Relaxed point defects in Nb4N5 (I4/m)

Each is one defect in a periodic cell, named by the atoms that it adds and removes. Nearby atoms may have rearranged, and its site needn't be the most stable one. Unless it was free, the lattice is the bulk crystal's, which may come from another functional.

Ti in place of one Nb atom (N40Nb31Ti), relaxed in r2SCAN:
72
Lattice="-6.8792 6.8792 0 -6.8792 -6.8792 0 6.8792 0 8.5596" pbc="T T T"
N -6.859 -6.828 0
Ti -6.161 -4.9 0
N -8.165 -4.101 0
N -5.561 -2.812 0
Nb -7.593 -1.96 0
N -9.682 -1.315 0
N -2.807 -1.317 0
Nb -11.848 -0.715 0
Nb -4.936 -0.709 0
N -6.891 0 0
Nb -8.844 0.724 0
Nb -1.919 0.694 0
N -11.016 1.331 0
N -4.079 1.325 0
Nb -6.169 1.95 0
N -8.204 2.804 0
N -5.559 4.075 0
Nb -7.587 4.95 0
Nb -4.164 -5.385 2.13
N -6.23 -4.752 2.111
N -3.442 -3.437 2.138
Nb -5.393 -2.721 2.121
N -7.517 -2.117 2.14
N -0.638 -2.122 2.139
Nb -9.602 -1.501 2.134
Nb -2.718 -1.486 2.136
N -4.76 -0.639 2.141
N -8.997 0.635 2.135
N -2.121 0.639 2.141
Nb -4.163 1.493 2.13
N -6.243 2.116 2.143
Nb -8.372 2.718 2.139
Nb -1.457 2.707 2.125
N -3.429 3.431 2.133
Nb -5.386 4.154 2.14
N -4.757 6.239 2.136
N -4.079 -5.56 4.281
N -1.318 -4.079 4.284
N -5.563 -2.804 4.275
Nb -7.602 -1.951 4.279
Nb -0.723 -1.951 4.28
N -2.804 -1.323 4.282
Nb -4.929 -0.724 4.283
Nb 1.95 -0.724 4.276
N -6.88 0 4.284
N -0.001 0 4.276
Nb -8.835 0.722 4.267
Nb -1.956 0.722 4.293
N -4.079 1.319 4.279
Nb -6.158 1.949 4.286
Nb 0.722 1.949 4.274
N -1.318 2.8 4.275
N -5.563 4.075 4.284
N -2.804 5.557 4.277
N -2.121 -6.24 6.419
Nb -1.457 -4.172 6.435
N -3.429 -3.448 6.427
Nb -5.386 -2.725 6.42
Nb 1.486 -2.721 6.439
N -0.638 -2.117 6.419
Nb -2.723 -1.501 6.425
N -4.757 -0.64 6.424
N 2.119 -0.639 6.419
N -2.118 0.635 6.425
Nb -4.164 1.494 6.429
Nb 2.717 1.493 6.43
N -6.23 2.127 6.449
N 0.637 2.116 6.417
Nb -1.492 2.718 6.42
N -3.442 3.442 6.422
N -0.638 4.757 6.421
Nb -2.718 5.393 6.423
